Relaxed structures from a DFT study of Se on C's site in SiC (P63mc)

They can include metastable forms and reference structures, such as a clean host or a free molecule. Learned potentials proposed many of the starting structures, and made any amorphous part.

A periodic cell (C79SeSi80), relaxed in HSE06:
160
Lattice="-6.1558 10.6622 0 7.6948 -2.6655 -10.0772 -12.3116 -5.3311 0" pbc="T T T"
Si -0.011 -5.32 -10.071
Si 1.521 -2.617 -10.072
Si 4.632 -2.624 -10.075
Si -6.192 -0.039 -10.075
Si 0.009 5.329 -10.072
Si 3.064 5.311 -10.074
Si 0.031 0.054 -10.034
Si -4.875 2.525 -9.976
Si 1.526 2.619 -10.035
Si -3.082 5.624 -9.973
Si -0.952 2.33 -9.823
C -6.152 -5.329 -8.191
C -3.078 -5.333 -8.194
C -7.682 -2.67 -8.188
C -4.612 -2.662 -8.193
C -1.539 -2.668 -8.193
C 1.546 -2.664 -8.183
C 4.619 -2.66 -8.186
C -9.234 0.003 -8.185
C -6.167 -0.006 -8.187
C -3.075 0.003 -8.192
C 3.08 0.001 -8.185
C -10.779 2.663 -8.191
C -7.709 2.662 -8.189
C -4.655 2.651 -8.15
C -6.156 5.335 -8.191
C 0.001 5.327 -8.184
C 0.011 -0.05 -8.148
C -1.556 2.677 -8.101
C 1.593 2.682 -8.147
C -3.08 5.366 -8.148
Si -4.618 -6.223 -7.57
Si -6.15 -3.551 -7.57
Si -3.073 -3.553 -7.574
Si 0.001 -3.544 -7.558
Si -7.704 -0.899 -7.554
Si -4.616 -0.882 -7.569
Si -1.529 -0.895 -7.551
Si 4.615 -0.884 -7.565
Si -9.245 1.774 -7.557
Si 0.035 1.758 -7.611
Si -7.695 4.44 -7.569
Si -4.626 4.449 -7.551
Si -0.003 7.106 -7.557
Si 1.541 -0.896 -7.539
Si -6.191 1.759 -7.527
Si -3.077 1.775 -7.545
Si 3.096 1.78 -7.542
Si -1.535 4.444 -7.539
Si 1.551 4.438 -7.543
Si -3.078 7.14 -7.523
C -7.704 -6.227 -5.674
C -6.153 -3.553 -5.673
C -3.074 -3.552 -5.679
C -7.697 -0.891 -5.658
C -4.619 -0.873 -5.678
C -1.543 -0.886 -5.659
C -12.316 1.777 -5.663
C -9.237 1.777 -5.662
C -6.165 1.773 -5.65
C -3.079 1.775 -5.659
C 0.016 1.77 -5.666
C -10.771 4.44 -5.677
C -7.68 4.435 -5.683
C -4.613 4.441 -5.665
C -1.537 4.45 -5.651
C -6.155 7.109 -5.664
C -9.223 -3.561 -5.647
C -10.773 -0.885 -5.65
C 1.545 -0.893 -5.647
C -3.08 7.114 -5.643
Si -6.172 -5.342 -5.087
Si -4.614 -2.643 -5.089
Si -1.523 2.659 -5.052
Si -9.213 5.321 -5.088
Si -7.694 -2.667 -5.038
Si -1.537 -2.659 -5.046
Si -12.31 0.001 -5.032
Si -9.236 0 -5.033
Si -6.161 -0.001 -5.036
Si -3.076 0.005 -5.04
Si 0.003 0.007 -5.042
Si 3.076 -0.003 -5.034
Si -10.777 2.663 -5.047
Si -7.698 2.664 -5.036
Si -4.613 2.662 -5.041
Si 1.538 2.66 -5.04
Si -6.15 5.331 -5.041
Si -3.075 5.33 -5.032
Si -4.62 7.998 -5.025
Si -1.54 7.995 -5.036
C -4.616 -2.636 -3.196
C -3.079 0.005 -3.151
C -10.779 2.666 -3.159
C -7.692 2.67 -3.155
C -4.611 2.664 -3.162
C -1.535 2.667 -3.155
C -12.336 5.318 -3.194
C -9.212 5.321 -3.204
C -6.154 5.327 -3.158
C -7.697 8 -3.158
C -9.237 -5.336 -3.144
C -10.768 -2.664 -3.146
C -7.691 -2.665 -3.141
C -12.311 0.002 -3.145
C -9.23 0.005 -3.144
C -6.155 0.005 -3.149
C -0.002 -0.003 -3.148
C -13.857 2.663 -3.148
C -3.081 5.329 -3.147
C -4.623 7.991 -3.141
Si -10.774 6.222 -2.817
Si -10.78 -4.441 -2.521
Si -7.708 -4.443 -2.528
Si -12.31 -1.777 -2.521
Si -9.236 -1.771 -2.516
Si -6.159 -1.764 -2.527
Si -3.069 -1.765 -2.531
Si -13.854 0.882 -2.517
Si -10.773 0.889 -2.517
Si -7.694 0.899 -2.505
Si -4.615 0.895 -2.52
Si -1.535 0.894 -2.523
Si -15.399 3.548 -2.515
Si -12.32 3.542 -2.529
Si -9.235 3.545 -2.526
Si -6.144 3.55 -2.521
Si -3.074 3.551 -2.521
Si -7.683 6.225 -2.527
Si -4.619 6.212 -2.501
Si -6.158 8.886 -2.515
C -9.245 3.491 -0.659
C -7.634 6.261 -0.657
C -10.794 -4.438 -0.626
C -12.306 -1.773 -0.627
C -9.233 -1.77 -0.623
C -6.179 -1.734 -0.626
C -13.854 0.87 -0.625
C -10.775 0.889 -0.624
C -7.692 0.909 -0.617
C -4.613 0.891 -0.623
C -1.532 0.905 -0.627
C -15.405 3.547 -0.622
C -12.349 3.515 -0.625
C -6.109 3.532 -0.65
C -3.067 3.55 -0.626
C -13.908 6.221 -0.625
Se -10.676 6.163 -0.578
C -4.609 6.205 -0.613
C -9.214 8.931 -0.625
C -6.159 8.889 -0.621
Si -13.842 -2.655 -0.004
Si -10.774 -2.66 -0.005
Si -12.307 -0.001 -0.004
Si -9.225 0.016 -0.002
Si -0.009 -0.001 -0.001
Si -10.768 2.66 0
Si -4.604 2.667 -0.003
Si -15.444 5.321 0.001
Si -3.082 5.321 0

A periodic cell (C79SeSi80, charge +2), relaxed in HSE06:
160
Lattice="-6.1558 10.6622 0 7.6948 -2.6655 -10.0772 -12.3116 -5.3311 0" pbc="T T T"
Si -1.537 -2.666 -10.076
Si -4.617 2.667 -10.075
C -6.163 -5.335 -8.196
C -3.08 -5.328 -8.189
C -7.674 -2.705 -8.191
C -4.612 -2.667 -8.187
C -1.537 -2.669 -8.188
C 1.543 -2.66 -8.19
C 4.617 -2.668 -8.187
Se -9.235 0 -8.238
C -6.104 0.003 -8.188
C -3.056 0.002 -8.192
C -0.001 -0.021 -8.193
C 3.079 0.003 -8.186
C 1.513 2.621 -8.192
C -10.798 2.703 -8.191
C -7.667 2.709 -8.189
C -4.619 2.666 -8.185
C -1.545 2.663 -8.189
C -3.1 5.335 -8.192
C -0.053 5.332 -8.193
C -6.147 5.351 -8.192
Si -4.636 -6.181 -7.555
Si -6.131 -3.589 -7.554
Si -3.072 -3.552 -7.558
Si 0.008 -3.542 -7.558
Si -4.56 -0.891 -7.553
Si -1.533 -0.899 -7.558
Si 1.542 -0.892 -7.558
Si 4.613 -0.891 -7.556
Si -0.031 1.73 -7.559
Si -3.08 1.775 -7.554
Si -4.626 4.446 -7.557
Si -1.595 4.439 -7.558
Si -7.672 4.493 -7.557
Si -3.084 7.111 -7.558
Si -6.141 1.786 -7.536
Si 3.077 1.764 -7.54
Si -0.014 7.114 -7.541
Si -7.413 -1.047 -7.443
Si -9.232 2.101 -7.443
Si 1.254 4.279 -7.445
C -7.694 -6.219 -5.664
C -6.154 -3.557 -5.661
C -3.081 -3.556 -5.667
C -9.234 -3.547 -5.655
C -4.61 -0.889 -5.66
C -1.539 -0.89 -5.666
C 1.54 -0.887 -5.662
C -12.307 1.774 -5.655
C -3.079 1.776 -5.662
C -0.004 1.774 -5.667
C -10.776 4.446 -5.661
C -7.696 4.447 -5.665
C -4.62 4.442 -5.665
C -1.544 4.441 -5.666
C -6.154 7.111 -5.662
C -3.078 7.108 -5.662
C -10.8 -0.904 -5.625
C -7.667 -0.902 -5.623
C -9.233 1.808 -5.623
C -6.157 1.777 -5.65
Si -1.544 -2.668 -5.051
Si -6.159 -5.332 -5.031
Si -7.689 -2.689 -5.007
Si -4.613 -2.667 -5.035
Si -9.234 0 -5.04
Si -6.128 0.009 -5.006
Si -3.071 0.001 -5.035
Si -0.003 -0.002 -5.048
Si 3.079 0 -5.046
Si 1.532 2.64 -5.01
Si -10.791 2.682 -5.007
Si -7.675 2.684 -5.007
Si -4.612 2.669 -5.034
Si -1.544 2.663 -5.038
Si -9.235 5.336 -5.036
Si -6.157 5.334 -5.048
Si -3.081 5.329 -5.048
Si -0.026 5.338 -5.01
Si -4.617 7.998 -5.045
Si -1.539 7.997 -5.046
C -9.23 -5.318 -3.162
C -9.234 0 -3.16
C -0.002 0.011 -3.164
C -13.839 2.663 -3.162
C -1.538 2.666 -3.15
C -6.166 5.323 -3.164
C -3.069 5.324 -3.164
C -7.709 7.992 -3.166
C -10.775 -2.669 -3.137
C -7.693 -2.667 -3.135
C -4.62 -2.666 -3.149
C -12.315 0.001 -3.137
C -6.149 0.003 -3.134
C -3.078 0.001 -3.148
C -10.774 2.668 -3.135
C -7.692 2.667 -3.136
C -4.615 2.666 -3.147
C -12.312 5.331 -3.146
C -9.237 5.33 -3.15
C -4.617 7.997 -3.133
Si -15.355 3.574 -2.571
Si -4.618 6.18 -2.573
Si -6.193 8.904 -2.574
Si -10.773 -4.445 -2.522
Si -7.69 -4.441 -2.513
Si -12.315 -1.779 -2.513
Si -9.234 -1.778 -2.515
Si -6.152 -1.776 -2.512
Si -3.085 -1.776 -2.523
Si -13.853 0.89 -2.522
Si -10.773 0.889 -2.514
Si -7.693 0.888 -2.515
Si -4.611 0.892 -2.51
Si -1.543 0.891 -2.523
Si -3.076 3.55 -2.523
Si -12.309 3.558 -2.513
Si -9.232 3.558 -2.512
Si -6.153 3.55 -2.516
Si -10.774 6.221 -2.517
Si -7.7 6.218 -2.53
C -15.356 3.574 -0.672
C -4.618 6.181 -0.674
C -6.191 8.904 -0.675
C -10.773 -4.441 -0.626
C -12.313 -1.777 -0.621
C -9.234 -1.775 -0.624
C -6.156 -1.774 -0.624
C -13.849 0.889 -0.626
C -10.77 0.888 -0.623
C -7.696 0.885 -0.625
C -4.614 0.891 -0.619
C -1.541 0.889 -0.627
C -12.309 3.555 -0.62
C -9.231 3.555 -0.622
C -6.155 3.551 -0.622
C -3.077 3.553 -0.626
C -13.849 6.222 -0.62
C -10.776 6.22 -0.622
C -7.699 6.218 -0.631
C -9.239 8.885 -0.626
Si -4.618 7.997 -0.428
Si -10.772 -2.659 -0.003
Si -7.692 -2.657 -0.003
Si -12.305 -0.002 -0.002
Si -6.154 0.002 -0.001
Si -3.079 0 -0.001
Si -0.001 0.018 -0.016
Si -13.833 2.658 -0.012
Si -10.766 2.665 -0.003
Si -7.696 2.659 -0.004
Si -4.616 2.665 0.001
Si -1.539 2.665 -0.007
Si -9.242 5.328 -0.003
Si -6.174 5.32 -0.017
Si -3.063 5.322 -0.016
Si -15.388 5.351 -0.013
Si -10.78 7.997 -0.004
Si -7.715 7.987 -0.019

A periodic cell (C79SeSi80, charge +2), relaxed in HSE06:
160
Lattice="-6.1558 10.6622 0 7.6948 -2.6655 -10.0772 -12.3116 -5.3311 0" pbc="T T T"
Si -0.013 -5.324 -10.068
Si 1.525 -2.625 -10.073
Si 4.639 -2.614 -10.075
Si -3.076 -0.016 -10.068
Si 0.03 -0.033 -10.072
Si 3.087 0.004 -10.076
Si -7.753 2.656 -10.076
Si 1.597 2.658 -10.071
Si 0.014 5.339 -10.063
Si 3.074 5.326 -10.073
Si -4.91 2.495 -9.956
Si -1.246 2.501 -9.953
Si -3.074 5.665 -9.954
C -6.154 -5.329 -8.193
C -3.076 -5.333 -8.194
C -7.694 -2.668 -8.191
C -4.614 -2.663 -8.194
C -1.535 -2.664 -8.192
C 1.54 -2.661 -8.184
C 4.618 -2.661 -8.188
C -9.235 -0.003 -8.186
C -6.165 -0.005 -8.189
C -3.075 -0.001 -8.191
C 0.005 -0.002 -8.184
C 3.077 0.001 -8.189
C -10.776 2.664 -8.191
C -7.704 2.658 -8.189
C 1.547 2.662 -8.182
C -6.155 5.332 -8.191
C 0.003 5.332 -8.184
C -4.642 2.65 -8.144
C -1.512 2.652 -8.142
C -3.076 5.358 -8.143
Si -4.617 -6.222 -7.571
Si -6.155 -3.552 -7.57
Si -3.075 -3.553 -7.572
Si -0.002 -3.549 -7.554
Si -7.701 -0.897 -7.553
Si -4.62 -0.887 -7.568
Si -1.534 -0.893 -7.553
Si 4.616 -0.883 -7.566
Si -9.244 1.772 -7.553
Si 3.088 1.774 -7.551
Si -7.696 4.437 -7.568
Si 0.002 7.114 -7.552
Si 1.544 -0.886 -7.548
Si -6.191 1.755 -7.517
Si -3.076 1.758 -7.543
Si 0.036 1.758 -7.51
Si 1.545 4.44 -7.549
Si -4.632 4.451 -7.544
Si -1.519 4.453 -7.539
Si -3.077 7.146 -7.513
C -7.709 -6.227 -5.678
C -9.231 -3.556 -5.658
C -6.156 -3.552 -5.675
C -3.074 -3.553 -5.677
C -10.772 -0.891 -5.658
C -7.695 -0.891 -5.659
C -4.616 -0.87 -5.681
C -1.539 -0.889 -5.661
C 1.537 -0.89 -5.658
C -12.313 1.778 -5.659
C -9.236 1.776 -5.659
C -3.075 1.78 -5.661
C -10.772 4.44 -5.676
C -7.678 4.432 -5.681
C -4.613 4.441 -5.662
C -1.536 4.443 -5.658
C -6.155 7.107 -5.661
C -6.162 1.772 -5.644
C 0.01 1.772 -5.638
C -3.08 7.114 -5.641
Si -6.177 -5.344 -5.098
Si -4.615 -2.64 -5.1
Si -9.21 5.318 -5.1
Si -10.765 -2.665 -5.028
Si -7.695 -2.667 -5.041
Si -1.537 -2.666 -5.043
Si -12.307 0.001 -5.035
Si -9.235 -0.002 -5.037
Si -6.159 -0.003 -5.038
Si -3.075 0.004 -5.043
Si 0.001 -0.006 -5.028
Si 3.073 -0.002 -5.041
Si -13.85 2.666 -5.035
Si -10.774 2.664 -5.042
Si -7.698 2.662 -5.038
Si -4.616 2.664 -5.035
Si -1.534 2.667 -5.032
Si -6.151 5.33 -5.043
Si -3.076 5.331 -5.034
Si -4.622 8 -5.029
C -9.238 -5.336 -3.152
C -4.615 -2.635 -3.203
C -6.153 0.001 -3.151
C -3.078 0.005 -3.154
C -7.691 2.666 -3.151
C -4.614 2.666 -3.151
C -12.337 5.315 -3.201
C -9.206 5.316 -3.203
C -6.151 5.327 -3.154
C -3.077 5.329 -3.151
C -10.769 -2.666 -3.144
C -7.692 -2.668 -3.143
C -12.31 0.001 -3.149
C -9.232 0 -3.148
C -0.002 -0.004 -3.145
C -13.855 2.664 -3.149
C -10.772 2.668 -3.143
C -1.537 2.668 -3.149
C -7.696 7.995 -3.145
C -4.622 7.995 -3.145
Si -10.772 6.219 -2.886
Si -10.778 -4.443 -2.521
Si -7.711 -4.445 -2.535
Si -12.309 -1.776 -2.519
Si -9.236 -1.776 -2.517
Si -6.16 -1.766 -2.534
Si -3.07 -1.763 -2.536
Si -13.851 0.882 -2.523
Si -10.772 0.884 -2.52
Si -7.695 0.887 -2.526
Si -4.615 0.893 -2.522
Si -1.536 0.894 -2.522
Si -12.32 3.541 -2.534
Si -9.226 3.543 -2.535
Si -15.396 3.55 -2.521
Si -6.15 3.552 -2.522
Si -3.075 3.553 -2.519
Si -7.678 6.218 -2.535
Si -4.611 6.218 -2.521
Si -6.154 8.886 -2.515
C -10.794 -4.441 -0.627
C -12.306 -1.772 -0.626
C -9.233 -1.778 -0.624
C -6.175 -1.738 -0.626
C -13.852 0.867 -0.629
C -10.77 0.889 -0.626
C -7.699 0.885 -0.63
C -4.616 0.894 -0.624
C -1.53 0.907 -0.628
C -15.398 3.549 -0.625
C -12.34 3.509 -0.626
C -9.208 3.517 -0.627
C -6.149 3.552 -0.624
C -3.075 3.551 -0.626
C -13.903 6.216 -0.626
Se -10.773 6.218 -0.63
C -7.642 6.218 -0.626
C -4.595 6.22 -0.627
C -9.208 8.93 -0.627
C -6.158 8.884 -0.622
Si -13.843 -2.654 -0.003
Si -10.777 -2.665 -0.004
Si -12.308 -0.003 -0.004
Si -9.236 -0.002 0
Si -0.009 0.001 0
Si -13.887 2.618 0.001
Si -3.071 5.319 -0.001

A periodic cell (C79SeSi80, charge +1, net moment 1 μB), relaxed in HSE06:
160
Lattice="-6.1558 10.6622 0 7.6948 -2.6655 -10.0772 -12.3116 -5.3311 0" pbc="T T T"
Si -0.011 -5.324 -10.07
Si 1.525 -2.625 -10.073
Si 4.635 -2.62 -10.075
Si -6.191 -0.043 -10.076
Si -3.076 -0.012 -10.074
Si 0.027 -0.002 -10.06
Si 1.569 2.647 -10.06
Si 0.012 5.335 -10.069
Si 3.07 5.32 -10.074
Si -4.887 2.511 -9.967
Si -3.076 5.638 -9.965
Si -1.08 2.404 -9.88
C -6.154 -5.329 -8.192
C -3.077 -5.333 -8.194
C -7.69 -2.669 -8.19
C -4.614 -2.663 -8.193
C -1.537 -2.666 -8.193
C 1.541 -2.662 -8.184
C 4.618 -2.66 -8.187
C -9.235 -0.001 -8.186
C -6.166 -0.006 -8.188
C -3.075 0.002 -8.191
C 0.005 -0.02 -8.171
C 3.077 0.002 -8.188
C -10.778 2.663 -8.191
C -7.706 2.66 -8.189
C 1.563 2.671 -8.169
C -6.155 5.333 -8.191
C 0.001 5.33 -8.185
C -4.648 2.65 -8.147
C -1.533 2.664 -8.112
C -3.078 5.362 -8.146
Si -4.618 -6.222 -7.571
Si -6.153 -3.552 -7.57
Si -3.074 -3.553 -7.573
Si -0.001 -3.547 -7.556
Si -7.703 -0.898 -7.554
Si -4.618 -0.885 -7.569
Si -1.533 -0.893 -7.553
Si 4.615 -0.883 -7.565
Si -9.245 1.773 -7.556
Si -7.695 4.438 -7.569
Si -0.001 7.11 -7.555
Si 1.54 -0.889 -7.545
Si -6.191 1.757 -7.523
Si -3.078 1.768 -7.542
Si 0.032 1.761 -7.547
Si 3.089 1.778 -7.548
Si -4.628 4.449 -7.547
Si -1.529 4.449 -7.538
Si 1.546 4.439 -7.547
Si -3.078 7.143 -7.519
C -7.706 -6.227 -5.676
C -9.228 -3.558 -5.654
C -6.155 -3.553 -5.674
C -3.074 -3.553 -5.678
C -10.773 -0.888 -5.655
C -7.696 -0.892 -5.659
C -4.617 -0.873 -5.679
C -1.54 -0.887 -5.661
C 1.54 -0.891 -5.654
C -12.315 1.777 -5.662
C -9.236 1.776 -5.661
C -3.078 1.777 -5.658
C -10.772 4.44 -5.677
C -7.679 4.433 -5.682
C -4.613 4.441 -5.664
C -1.536 4.447 -5.654
C -6.155 7.108 -5.663
C -6.163 1.772 -5.648
C 0.013 1.771 -5.648
C -3.08 7.114 -5.643
Si -6.174 -5.343 -5.092
Si -4.614 -2.643 -5.093
Si -9.212 5.319 -5.093
Si -10.769 -2.668 -5.032
Si -7.694 -2.667 -5.04
Si -1.537 -2.662 -5.046
Si -12.309 0.001 -5.033
Si -9.236 -0.001 -5.036
Si -6.16 -0.003 -5.038
Si -3.076 0.004 -5.041
Si 0.002 -0.001 -5.034
Si 3.074 -0.002 -5.038
Si -10.776 2.663 -5.046
Si -7.698 2.662 -5.038
Si -4.615 2.663 -5.038
Si -1.53 2.664 -5.04
Si -6.15 5.33 -5.043
Si -3.076 5.33 -5.033
Si -4.621 7.999 -5.029
Si -1.54 7.996 -5.036
C -4.615 -2.638 -3.198
C -6.153 0.002 -3.151
C -3.078 0.004 -3.152
C -10.776 2.666 -3.153
C -7.691 2.667 -3.154
C -4.613 2.665 -3.155
C -1.536 2.667 -3.151
C -12.335 5.317 -3.196
C -9.208 5.317 -3.203
C -6.152 5.327 -3.157
C -7.696 7.998 -3.153
C -9.237 -5.336 -3.149
C -10.768 -2.665 -3.144
C -7.691 -2.667 -3.143
C -12.31 0.001 -3.147
C -9.231 0.001 -3.147
C -0.002 -0.004 -3.146
C -13.856 2.663 -3.149
C -3.078 5.329 -3.149
C -4.622 7.993 -3.144
Si -10.771 6.22 -2.844
Si -10.778 -4.443 -2.521
Si -7.708 -4.445 -2.531
Si -12.309 -1.777 -2.52
Si -9.235 -1.774 -2.517
Si -6.159 -1.767 -2.531
Si -3.069 -1.765 -2.533
Si -13.852 0.882 -2.52
Si -10.772 0.886 -2.518
Si -7.694 0.891 -2.517
Si -4.615 0.894 -2.521
Si -1.536 0.894 -2.522
Si -15.397 3.549 -2.519
Si -12.319 3.541 -2.532
Si -9.231 3.542 -2.532
Si -6.148 3.551 -2.522
Si -3.075 3.552 -2.52
Si -7.679 6.223 -2.533
Si -4.614 6.216 -2.513
Si -6.156 8.885 -2.515
C -10.793 -4.44 -0.627
C -12.306 -1.774 -0.626
C -9.232 -1.776 -0.624
C -6.175 -1.74 -0.627
C -13.852 0.868 -0.627
C -10.772 0.887 -0.625
C -7.694 0.892 -0.625
C -4.615 0.893 -0.624
C -1.531 0.905 -0.627
C -15.401 3.548 -0.624
C -12.343 3.511 -0.626
C -9.226 3.494 -0.646
C -6.135 3.545 -0.636
C -3.073 3.55 -0.626
C -13.903 6.218 -0.626
Se -10.705 6.179 -0.595
C -7.63 6.244 -0.645
C -4.598 6.214 -0.621
C -9.211 8.93 -0.627
C -6.157 8.887 -0.621
Si -13.843 -2.655 -0.003
Si -10.775 -2.663 -0.004
Si -12.307 -0.003 -0.004
Si -9.231 0.005 -0.001
Si -0.009 0 0
Si -4.609 2.669 -0.001
Si -15.444 5.321 0.001
Si -3.075 5.32 -0.001
